Relaxed point defects in MgCdSe2 (P-4m2)

Each is one defect in a periodic cell, named by the atoms that it adds and removes. Nearby atoms may have rearranged, and its site needn't be the most stable one. Unless it was free, the lattice is the bulk crystal's, which may come from another functional.

Na in place of one Cd atom (Cd23Mg24NaSe48, charge -1), relaxed in r2SCAN+rVV10:
96
Lattice="8.5247 0 -11.9627 4.2623 12.787 -5.9813 8.5247 4.2623 11.9627" pbc="T T T"
Cd 10.686 10.67 -14.952
Se 10.661 8.526 -13.395
Se 10.667 12.797 -13.383
Se 14.927 12.736 -13.308
Mg 8.534 8.508 -11.963
Mg 12.791 8.508 -11.96
Mg 8.54 12.785 -11.97
Mg 12.813 12.759 -11.955
Se 8.478 2.125 -10.62
Se 8.523 10.648 -10.555
Se 17.054 14.915 -10.552
Se 8.543 6.385 -10.546
Se 12.775 6.38 -10.546
Se 12.782 10.627 -10.526
Cd 6.435 2.123 -9.022
Na 10.666 2.118 -8.983
Cd 6.42 6.372 -8.971
Cd 10.652 10.637 -8.976
Cd 6.397 10.655 -8.976
Cd 14.918 10.651 -8.972
Cd 10.66 6.347 -8.933
Se 6.409 4.243 -7.406
Se 6.402 8.517 -7.413
Se 10.655 8.527 -7.403
Se 14.918 8.517 -7.4
Se 6.403 12.775 -7.408
Se 10.682 12.777 -7.434
Se 14.931 12.794 -7.412
Se 10.669 4.302 -7.339
Mg 4.287 4.251 -5.987
Mg 8.557 4.285 -5.983
Mg 12.774 4.292 -5.972
Mg 4.279 8.532 -5.978
Mg 8.531 8.537 -5.979
Mg 12.78 8.531 -5.981
Mg 8.56 12.805 -5.994
Mg 12.794 12.802 -5.992
Mg 17.059 12.792 -5.986
Se 4.268 2.125 -4.557
Se 8.525 2.13 -4.569
Se 4.262 6.39 -4.572
Se 8.518 6.415 -4.551
Se 4.283 10.656 -4.563
Se 8.514 10.665 -4.565
Se 12.771 10.672 -4.569
Se 17.049 10.658 -4.567
Se 12.809 14.92 -4.554
Se 17.068 14.92 -4.558
Se 12.803 6.419 -4.532
Cd 2.141 2.127 -2.977
Cd 6.409 2.135 -2.994
Cd 10.658 2.137 -3.014
Cd 2.136 6.386 -2.994
Cd 6.393 6.413 -2.995
Cd 10.653 6.407 -2.993
Cd 14.929 6.402 -2.972
Cd 10.636 10.68 -2.993
Cd 14.905 10.67 -3.011
Cd 14.932 14.921 -2.993
Cd 6.4 10.7 -2.949
Se 14.906 4.244 -1.445
Se 2.136 4.268 -1.427
Se 6.416 4.277 -1.448
Se 10.657 4.266 -1.433
Se 6.392 8.522 -1.419
Se 10.647 8.541 -1.423
Se 14.901 8.555 -1.44
Se 10.657 12.801 -1.418
Se 14.925 12.79 -1.425
Mg 4.291 4.238 -0.012
Mg 8.528 4.257 -0.003
Mg 12.787 4.265 -0.007
Mg 17.035 4.274 -0.012
Mg 8.517 8.522 0.006
Mg 12.78 8.522 -0.003
Mg 17.031 8.503 -0.008
Mg 8.512 12.757 0.01
Mg 12.786 12.78 -0.008
Se 4.324 2.128 1.344
Se 8.511 6.387 1.427
Se 12.77 6.392 1.421
Se 12.8 10.653 1.427
Se 12.791 14.91 1.416
Se 8.548 10.633 1.458
Cd 6.358 2.136 2.953
Cd 6.37 6.378 2.99
Cd 10.647 6.391 2.986
Cd 10.679 10.645 3.009
Cd 10.647 14.907 2.972
Se 6.396 4.254 4.564
Se 10.661 4.264 4.563
Se 10.665 8.511 4.572
Se 10.67 12.787 4.562
Mg 8.523 4.259 5.978
Mg 8.526 8.517 5.984
Se 8.532 6.388 7.409

Sb in place of one Se atom (Cd12Mg12SbSe23, charge +1, atomic moments summing to 1 μB), relaxed in r2SCAN+rVV10:
48
Lattice="-4.2623 -8.5247 -5.9813 4.2623 -8.5247 5.9813 -8.5247 4.2623 5.9813" pbc="T T T"
Cd -6.492 -6.378 -2.721
Cd -2.125 -6.372 -2.72
Se -2.212 -12.767 -1.564
Se -6.382 -8.583 -1.347
Se -2.101 -8.589 -1.344
Se -6.402 -4.182 -1.328
Se -2.114 -4.168 -1.326
Mg -4.24 -12.785 -0.012
Mg -8.536 -8.535 0.036
Mg 0.033 -4.229 0.047
Mg -4.239 -8.536 0.051
Mg -8.552 -4.232 0.071
Mg -4.256 -4.221 0.068
Sb 0.01 -14.918 1.406
Se -4.231 -10.681 1.422
Se -0.002 -10.746 1.401
Se -8.516 -6.389 1.427
Se -4.233 -6.383 1.416
Se -0.029 -6.397 1.393
Se -0.051 -2.044 1.411
Se -8.632 -2.109 1.501
Se -4.32 -2.101 1.483
Cd -6.376 -10.669 2.943
Cd -10.681 -6.321 2.918
Cd -2.122 -10.648 2.99
Cd -6.36 -6.355 2.957
Cd -2.123 -6.407 3.006
Cd -6.461 -2.125 3.041
Cd -2.174 -2.145 3.004
Se 2.036 -8.566 4.427
Se -6.326 -12.807 4.497
Se -6.322 -8.524 4.488
Se -2.122 -8.536 4.57
Se -6.383 -4.275 4.575
Se -2.107 -4.274 4.558
Se -6.388 0.023 4.58
Mg -8.552 -8.326 5.627
Mg 0.005 -8.551 5.984
Mg -4.247 -8.544 5.994
Mg -8.482 -4.293 6.02
Mg -4.236 -4.275 5.964
Se -4.195 -6.405 7.388
Se 0.13 -6.402 7.393
Se -4.253 -2.156 7.393
Cd -6.357 -6.464 8.88
Cd -2.043 -6.434 8.925
Cd -6.41 -2.147 8.89
Mg -4.301 -4.461 11.62

Sb in place of one Se atom (Cd12Mg12SbSe23, charge +3), loosely relaxed in r2SCAN+rVV10:
48
Lattice="-4.2623 -8.5247 -5.9813 4.2623 -8.5247 5.9813 -8.5247 4.2623 5.9813" pbc="T T T"
Cd -2.528 -10.502 -3.054
Cd -6.841 -6.499 -2.636
Se -2.171 -12.578 -1.502
Se -2.173 -8.38 -1.536
Se -2.055 -4.161 -1.357
Se -6.375 -8.637 -1.305
Se -6.376 -4.36 -1.277
Mg -0.142 -8.224 -0.058
Mg -4.203 -8.554 0.025
Mg -4.155 -4.255 0.029
Mg -4.214 -12.723 0.06
Mg 0.041 -4.261 0.064
Mg -8.47 -8.631 0.176
Mg -8.51 -4.366 0.208
Sb 0.308 -13.78 0.823
Se -0.027 -11.151 1.344
Se -4 -6.418 1.407
Se -0.256 -2.072 1.365
Se -4.259 -10.628 1.511
Se 0.014 -6.344 1.536
Se -4.369 -2.215 1.542
Se -8.434 -2.252 1.579
Se -8.536 -6.523 1.741
Cd -6.135 -6.004 2.632
Cd -10.711 -1.846 2.868
Cd -6.383 -10.787 3.055
Cd -2.164 -10.823 3.052
Cd -2.278 -2.234 3.087
Cd -2.03 -6.448 3.203
Cd -6.4 -2.205 3.229
Se 1.971 -8.498 4.436
Se -6.31 -12.896 4.649
Se -2.109 -8.673 4.576
Mg -8.452 -7.047 4.561
Se -6.479 -4.51 4.736
Se -2.119 -4.303 4.682
Se -6.307 -0.026 4.7
Se -6.495 -8.771 4.879
Mg -4.146 -8.676 6.125
Mg -0.02 -8.649 6.059
Mg -4.231 -4.386 6.102
Se 0.057 -6.422 7.356
Se -4.211 -6.514 7.476
Se -4.238 -2.25 7.502
Cd -6.411 -6.415 8.912
Cd -2.057 -6.506 8.985
Cd -6.345 -1.994 9.024
Mg -4.369 -4.64 11.516

Sb in place of one Se atom (Cd12Mg12SbSe23, charge +2, atomic moments summing to 0.5 μB), loosely relaxed in r2SCAN+rVV10:
48
Lattice="-4.2623 -8.5247 -5.9813 4.2623 -8.5247 5.9813 -8.5247 4.2623 5.9813" pbc="T T T"
Cd -2.46 -10.563 -2.977
Cd -2.142 -6.267 -2.999
Cd -6.822 -6.385 -2.664
Se -2.184 -12.719 -1.463
Se -2.16 -8.443 -1.437
Se -2.085 -4.165 -1.433
Se -6.398 -8.56 -1.347
Se -6.389 -4.245 -1.315
Mg -4.249 -8.514 0.027
Mg -4.168 -4.237 -0.009
Mg 0.008 -4.148 0.009
Mg -4.238 -12.725 0.06
Mg -0.132 -8.357 0.144
Mg -8.462 -8.611 0.184
Mg -8.511 -4.381 0.196
Sb 0.408 -14.554 0.776
Se -0.086 -10.638 1.305
Se -0.15 -1.962 1.348
Se -4.093 -6.375 1.422
Se -4.293 -10.613 1.483
Se -0.033 -6.233 1.471
Se -4.336 -2.18 1.499
Se -8.402 -2.274 1.604
Se -8.53 -6.532 1.767
Cd -6.194 -5.907 2.73
Cd -2.143 -10.697 2.978
Cd 2.098 -6.365 3.001
Cd -2.203 -2.146 3.003
Cd -6.373 -10.871 3.052
Cd -2.05 -6.379 3.152
Cd -6.337 -2.186 3.233
Se 1.983 -8.588 4.399
Se -6.257 -13.009 4.583
Se -2.164 -8.589 4.572
Se -2.108 -4.219 4.628
Se -6.303 -0.02 4.704
Se -6.431 -4.382 4.78
Mg -8.499 -7.3 4.893
Se -6.56 -8.984 5.011
Mg -0.019 -8.637 5.98
Mg -4.17 -8.704 6.146
Mg -4.194 -4.344 6.076
Se 0.07 -6.436 7.32
Se -4.205 -6.505 7.417
Se -4.244 -2.235 7.517
Cd -6.447 -6.44 8.796
Cd -2.056 -6.576 8.928
Mg -4.334 -4.358 11.574

Sb in place of one Se atom (Cd24Mg24SbSe47, charge -1), relaxed in r2SCAN+rVV10:
96
Lattice="8.5247 0 -11.9627 4.2623 12.787 -5.9813 8.5247 4.2623 11.9627" pbc="T T T"
Cd 10.674 10.719 -14.944
Se 10.66 8.554 -13.402
Se 10.619 12.786 -13.325
Se 14.946 12.772 -13.334
Mg 12.777 8.521 -11.961
Mg 12.785 12.783 -11.973
Sb 8.52 2.132 -10.654
Se 17.028 14.897 -10.564
Se 12.757 6.39 -10.538
Se 8.515 6.49 -10.542
Se 8.538 10.663 -10.548
Se 12.779 10.651 -10.534
Cd 6.431 2.13 -8.974
Cd 10.61 2.136 -8.969
Cd 6.404 6.334 -8.962
Cd 10.623 6.353 -8.96
Cd 6.413 10.614 -8.998
Cd 10.651 10.656 -8.962
Cd 14.911 10.653 -8.975
Se 6.396 8.498 -7.419
Se 10.643 8.519 -7.407
Se 14.904 8.521 -7.403
Se 6.425 12.733 -7.45
Se 10.641 12.797 -7.408
Se 14.915 12.794 -7.415
Se 6.353 4.264 -7.347
Se 10.688 4.28 -7.345
Mg 8.52 4.267 -5.995
Mg 12.805 4.276 -5.954
Mg 8.515 8.528 -5.98
Mg 12.769 8.518 -5.983
Mg 8.509 12.811 -5.966
Mg 12.775 12.807 -6.002
Mg 17.051 12.799 -5.996
Se 8.51 2.133 -4.565
Se 4.273 6.378 -4.565
Se 8.518 6.398 -4.554
Se 4.26 10.555 -4.56
Se 8.502 10.661 -4.56
Se 12.744 10.673 -4.597
Se 17.04 10.67 -4.578
Se 12.811 14.925 -4.563
Se 17.069 14.924 -4.565
Se 4.234 2.128 -4.532
Se 12.801 6.407 -4.535
Cd 6.382 2.139 -2.998
Cd 10.642 2.14 -3.007
Cd 6.391 6.399 -2.985
Cd 10.651 6.395 -2.995
Cd 6.371 10.693 -2.979
Cd 10.632 10.653 -2.998
Cd 14.879 10.686 -3.046
Cd 10.678 14.92 -2.991
Cd 14.941 14.941 -3
Cd 2.109 2.134 -2.94
Cd 14.932 6.395 -2.947
Se 14.878 4.204 -1.479
Se 2.166 4.326 -1.474
Se 14.875 8.584 -1.476
Se 6.386 4.266 -1.422
Se 10.651 4.262 -1.428
Se 6.383 8.532 -1.422
Se 10.646 8.526 -1.424
Se 10.671 12.779 -1.424
Se 14.922 12.799 -1.448
Mg 17.048 8.676 -0.088
Mg 4.25 4.246 0.012
Mg 8.518 4.263 -0.009
Mg 12.79 4.277 0.001
Mg 8.513 8.513 -0.005
Mg 12.787 8.496 0.005
Mg 8.543 12.752 0.008
Mg 12.803 12.76 -0.009
Mg 17.055 12.833 -0.028
Se 4.305 2.135 1.446
Se 8.483 6.386 1.421
Se 12.735 6.386 1.439
Se 8.533 10.627 1.441
Se 12.796 10.635 1.422
Se 12.791 14.891 1.409
Cd 10.635 14.876 2.947
Cd 6.356 6.385 2.99
Cd 10.624 6.388 2.979
Cd 10.671 10.619 2.995
Se 10.656 12.764 4.543
Se 6.404 4.263 4.57
Se 10.643 4.268 4.567
Se 10.634 8.503 4.575
Mg 12.781 16.896 5.899
Mg 8.525 4.258 5.999
Mg 12.765 4.272 6.004
Mg 8.506 8.517 5.992
Mg 12.761 8.508 6.003
Mg 12.793 12.735 5.958
Se 8.522 6.39 7.419
Cd 10.667 10.705 8.937

Sb in place of one Se atom (Cd24Mg24SbSe47, atomic moments summing to 0.5 μB), relaxed in r2SCAN+rVV10:
96
Lattice="8.5247 0 -11.9627 4.2623 12.787 -5.9813 8.5247 4.2623 11.9627" pbc="T T T"
Se 10.656 8.535 -13.388
Se 10.623 12.734 -13.294
Se 14.945 12.788 -13.344
Mg 8.53 8.501 -11.957
Mg 12.788 8.531 -11.961
Mg 12.799 12.786 -11.951
Se 8.521 6.343 -10.554
Se 17.033 14.907 -10.559
Sb 8.526 2.186 -10.473
Se 12.773 6.4 -10.544
Se 8.522 10.619 -10.524
Se 12.787 10.654 -10.529
Cd 6.392 6.36 -8.963
Cd 10.648 6.376 -8.976
Cd 6.404 10.632 -8.972
Cd 10.656 10.666 -8.967
Cd 14.919 10.66 -8.974
Cd 10.722 2.185 -8.878
Se 6.376 4.258 -7.379
Se 6.396 8.512 -7.413
Se 10.632 8.525 -7.427
Se 14.905 8.529 -7.406
Se 6.417 12.792 -7.43
Se 10.64 12.802 -7.413
Se 14.913 12.796 -7.415
Se 10.682 4.323 -7.333
Mg 4.253 4.284 -5.968
Mg 8.518 4.271 -5.977
Mg 12.813 4.277 -5.957
Mg 8.52 8.536 -5.982
Mg 12.763 8.533 -6.006
Mg 4.276 8.564 -5.978
Mg 8.532 12.816 -5.953
Mg 12.776 12.807 -6.001
Mg 17.046 12.801 -5.999
Se 4.273 2.131 -4.575
Se 8.52 2.136 -4.562
Se 4.284 6.435 -4.575
Se 8.509 6.408 -4.56
Se 12.764 6.419 -4.567
Se 4.253 10.708 -4.554
Se 8.511 10.667 -4.56
Se 12.748 10.671 -4.594
Se 17.044 10.671 -4.574
Se 12.809 14.924 -4.561
Se 17.053 14.919 -4.561
Cd 6.397 2.142 -2.997
Cd 10.645 2.139 -3
Cd 6.392 6.411 -2.984
Cd 10.636 6.402 -2.995
Cd 14.898 6.41 -3.033
Cd 6.395 10.7 -2.979
Cd 10.641 10.661 -2.992
Cd 14.884 10.696 -3.048
Cd 10.695 14.919 -2.973
Cd 14.927 14.924 -2.987
Cd 19.163 14.945 -2.974
Se 2.233 4.305 -1.521
Se 14.824 4.251 -1.505
Se 14.868 8.555 -1.488
Se 6.398 4.274 -1.431
Se 10.639 4.268 -1.433
Se 10.648 8.531 -1.425
Se 6.385 8.551 -1.433
Se 10.679 12.785 -1.412
Se 14.932 12.785 -1.431
Mg 17.094 8.645 -0.266
Mg 4.29 4.26 0.018
Mg 8.518 4.268 0
Mg 12.749 4.272 0.015
Mg 8.516 8.53 -0.003
Mg 12.776 8.507 0.01
Mg 8.55 12.765 0.012
Mg 12.81 12.768 0.003
Mg 17.015 17.021 0.039
Se 8.492 6.399 1.42
Se 12.732 6.389 1.444
Se 8.542 10.645 1.446
Se 12.795 10.643 1.426
Se 12.795 14.906 1.425
Se 4.313 2.145 1.454
Cd 10.637 14.87 2.949
Cd 6.371 6.396 2.992
Cd 10.614 6.397 2.999
Cd 10.675 10.643 3.004
Cd 14.84 6.318 3.078
Se 6.403 4.27 4.568
Se 10.651 4.264 4.565
Se 10.649 8.52 4.575
Se 10.669 12.786 4.563
Mg 12.723 16.941 5.767
Mg 8.528 4.254 5.984
Mg 8.511 8.53 5.975
Se 8.523 6.392 7.397
Cd 10.667 6.396 8.936
Cd 10.676 10.72 8.917

N in place of one Se atom (Cd12Mg12NSe23, charge +1), loosely relaxed in r2SCAN+rVV10:
48
Lattice="-4.2623 -8.5247 -5.9813 4.2623 -8.5247 5.9813 -8.5247 4.2623 5.9813" pbc="T T T"
Cd -6.268 -6.298 -3.489
Se -6.345 -8.33 -1.601
Se -6.359 -4.358 -1.59
Se -2.113 -4.257 -1.35
Se -2.068 -8.656 -1.307
Se -1.913 -13.611 -0.731
Mg -0.288 -16.485 -0.06
Mg -8.455 -8.495 -0.103
Mg -8.466 -4.284 -0.132
Mg -4.345 -8.53 -0.025
Mg -4.335 -4.318 -0.01
Mg 0.016 -4.1 0.12
N -0.823 -14.6 0.584
Se -0.094 -1.8 1.322
Se -4.257 -10.693 1.356
Se 0.013 -10.712 1.446
Se -8.412 -6.379 1.383
Se -4.27 -6.428 1.433
Se 0.027 -6.324 1.44
Se -8.497 -2.161 1.389
Se -4.247 -2.187 1.415
Cd -10.64 -5.874 2.542
Cd -6.349 -10.663 2.967
Cd -2.157 -10.662 2.975
Cd -2.128 -6.387 2.985
Cd -6.333 -2.099 2.986
Cd -2.127 -2.059 3.03
Cd -6.344 -6.374 3.081
Cd -10.04 -2.18 3.45
Se 1.999 -8.69 4.507
Se -2.15 -8.537 4.518
Se -2.036 -4.234 4.529
Se -6.321 -8.545 4.58
Se -6.351 -4.217 4.589
Se -6.432 -0.008 4.631
Se -6.509 -12.649 4.707
Mg -0.077 -8.557 6
Mg -4.207 -8.483 5.999
Mg -4.177 -4.208 5.975
Mg -0.055 -4.44 6.148
Mg -8.404 -4.286 6.097
Mg -8.231 -8.647 6.224
Se -4.228 -6.351 7.402
Se -4.228 -2.064 7.391
Se -0.228 -6.523 7.551
Cd -6.351 -6.484 8.913
Cd -6.364 -2.291 8.964
Cd -2.281 -6.312 9.2

N in place of one Se atom (Cd12Mg12NSe23, charge +3), loosely relaxed in r2SCAN+rVV10:
48
Lattice="-4.2623 -8.5247 -5.9813 4.2623 -8.5247 5.9813 -8.5247 4.2623 5.9813" pbc="T T T"
Cd -6.273 -6.327 -3.364
Se -6.3 -8.349 -1.591
Se -6.357 -4.369 -1.54
Se -2.106 -8.546 -1.36
Se -2.138 -4.041 -1.313
Se -2.008 -14.407 -0.763
Mg -8.423 -8.404 -0.156
Mg -8.447 -4.234 -0.058
Mg -4.324 -8.55 -0.009
Mg -4.352 -4.312 0.032
Mg -0.129 -16.588 0.079
Mg 0.019 -4.075 0.126
N -0.823 -14.67 0.624
Se -4.158 -10.747 1.322
Se -0.11 -1.813 1.344
Se -0.059 -10.761 1.395
Se -8.414 -6.356 1.399
Se -4.263 -6.445 1.427
Se -0.055 -6.364 1.362
Se -4.272 -2.19 1.448
Se -8.562 -2.083 1.432
Cd -10.633 -5.782 2.516
Cd -2.157 -10.695 3.046
Cd -6.19 -10.636 3.02
Cd -2.16 -6.453 2.992
Cd -6.384 -2.085 2.995
Cd -2.16 -2.045 3.035
Cd -6.335 -6.333 3.06
Cd -10.064 -2.013 3.523
Se -1.992 -4.271 4.442
Se -2.188 -8.556 4.545
Se -6.354 -8.512 4.582
Se 1.896 -8.223 4.585
Se -6.345 -4.204 4.598
Se -6.474 -12.609 4.738
Se -6.435 -0.024 4.676
Mg -4.122 -4.21 5.854
Mg -4.24 -8.428 6.025
Mg -8.454 -4.334 5.994
Mg -0.24 -8.548 6.147
Mg -8.171 -8.765 6.276
Mg -0.269 -4.502 6.253
Se -3.938 -2.043 7.241
Se -4.177 -6.256 7.43
Se -0.233 -6.531 7.687
Cd -6.214 -2.287 8.297
Cd -6.368 -6.544 8.718
Cd -2.296 -6.309 9.32

N in place of one Se atom (Cd12Mg12NSe23, charge +2, atomic moments summing to 0.6 μB), loosely relaxed in r2SCAN+rVV10:
48
Lattice="-4.2623 -8.5247 -5.9813 4.2623 -8.5247 5.9813 -8.5247 4.2623 5.9813" pbc="T T T"
Cd -6.332 -6.306 -3.37
Se -6.326 -8.354 -1.593
Se -6.358 -4.336 -1.564
Se -2.067 -8.624 -1.328
Se -2.12 -4.2 -1.341
Se -1.958 -13.821 -0.673
Mg -8.454 -8.459 -0.129
Mg -8.47 -4.262 -0.107
Mg -0.25 -16.538 -0.032
Mg -4.321 -8.524 -0.026
Mg -4.329 -4.321 0.007
Mg 0.022 -4.097 0.114
N -0.888 -14.617 0.623
Se -4.209 -10.693 1.347
Se -0.103 -1.796 1.319
Se -0.01 -10.759 1.411
Se -8.409 -6.37 1.379
Se -4.26 -6.433 1.434
Se 0.032 -6.342 1.416
Se -4.249 -2.185 1.417
Se -8.514 -2.132 1.39
Cd -10.636 -5.823 2.512
Cd -6.287 -10.664 2.969
Cd -2.139 -10.654 2.994
Cd -2.118 -6.403 2.971
Cd -6.345 -2.086 2.978
Cd -2.137 -2.067 3.022
Cd -6.34 -6.351 3.065
Cd -10.024 -2.128 3.474
Se 1.968 -8.59 4.52
Se -2.168 -8.529 4.52
Se -2.018 -4.249 4.502
Se -6.329 -8.544 4.562
Se -6.341 -4.207 4.576
Se -6.435 -0.006 4.631
Se -6.509 -12.63 4.716
Mg -4.16 -4.222 5.931
Mg -0.133 -8.559 6.031
Mg -4.22 -8.456 6.007
Mg -8.406 -4.312 6.057
Mg -0.146 -4.442 6.213
Mg -8.152 -8.714 6.258
Se -4.123 -2.056 7.33
Se -4.253 -6.321 7.417
Se -0.245 -6.535 7.59
Cd -6.268 -2.375 8.749
Cd -6.389 -6.434 8.918
Cd -2.322 -6.306 9.225

N in place of one Se atom (Cd24Mg24NSe47, charge -1), relaxed in r2SCAN+rVV10:
96
Lattice="8.5247 0 -11.9627 4.2623 12.787 -5.9813 8.5247 4.2623 11.9627" pbc="T T T"
Cd 10.687 10.692 -14.945
Se 10.683 12.887 -13.473
Se 14.893 12.889 -13.475
Se 10.653 8.531 -13.393
Mg 12.79 8.523 -11.976
Mg 12.787 12.798 -12.019
Mg 8.531 8.459 -11.933
Mg 8.527 0.41 -11.703
Mg 8.53 3.851 -11.703
N 8.522 2.131 -10.653
Se 8.527 6.266 -10.579
Se 8.503 10.652 -10.552
Se 12.779 10.668 -10.562
Se 12.786 6.392 -10.548
Se 17.064 14.928 -10.519
Cd 6.809 2.135 -9.3
Cd 10.234 2.129 -9.298
Cd 10.63 6.347 -8.975
Cd 6.431 6.364 -8.964
Cd 10.642 10.652 -8.99
Cd 14.909 10.663 -8.986
Cd 6.38 10.709 -8.929
Se 6.422 4.168 -7.492
Se 10.629 4.161 -7.493
Se 6.393 8.525 -7.411
Se 10.664 8.51 -7.423
Se 14.929 8.53 -7.411
Se 10.654 12.779 -7.402
Se 14.915 12.787 -7.397
Se 6.333 12.82 -7.333
Mg 4.311 0.009 -6.028
Mg 8.525 4.247 -6.036
Mg 12.739 4.232 -6.034
Mg 4.311 4.255 -6.03
Mg 8.529 8.517 -5.99
Mg 12.791 8.511 -5.982
Mg 4.27 8.59 -5.954
Mg 8.505 12.801 -5.978
Mg 12.784 12.771 -5.964
Mg 17.051 12.788 -5.962
Se 4.257 2.133 -4.569
Se 8.521 2.128 -4.562
Se 4.247 6.397 -4.571
Se 8.525 6.372 -4.576
Se 12.787 6.363 -4.577
Se 8.521 10.648 -4.56
Se 4.259 10.781 -4.596
Se 12.816 10.632 -4.529
Se 17.053 10.648 -4.539
Se 12.755 14.915 -4.547
Se 17.048 14.923 -4.546
Cd 2.141 2.129 -2.96
Cd 6.388 2.131 -2.994
Cd 10.65 2.137 -2.992
Cd 6.384 6.391 -3.007
Cd 10.659 6.387 -2.998
Cd 14.903 6.39 -2.958
Cd 6.361 10.7 -2.995
Cd 10.652 10.652 -2.993
Cd 14.909 14.91 -2.988
Cd 2.128 6.343 -2.941
Cd 14.949 10.604 -2.921
Se 2.072 4.227 -1.353
Se 6.387 4.266 -1.416
Se 10.666 4.264 -1.408
Se 6.399 8.537 -1.445
Se 10.673 8.518 -1.42
Se 10.648 12.792 -1.429
Se 14.918 12.781 -1.404
Se 14.979 4.3 -1.342
Se 14.983 8.484 -1.346
Mg 4.24 4.232 0.006
Mg 8.525 4.264 0.008
Mg 12.812 4.29 0.019
Mg 8.529 8.533 -0.008
Mg 12.814 8.502 0.015
Mg 8.477 12.828 -0.049
Mg 12.776 12.791 0.013
Se 4.16 2.124 1.446
Se 8.558 6.404 1.432
Se 8.512 10.686 1.396
Se 12.793 10.656 1.431
Se 12.782 14.929 1.435
Se 12.883 6.397 1.461
Cd 6.312 2.133 2.968
Cd 6.398 6.395 2.977
Cd 10.729 6.399 2.982
Cd 10.65 10.682 2.981
Cd 10.671 14.98 3.046
Se 10.662 8.541 4.549
Se 6.388 4.264 4.55
Se 10.66 4.265 4.557
Se 10.658 12.805 4.573
Mg 8.522 4.27 5.982
Mg 8.537 8.52 5.99
Se 8.521 6.394 7.419
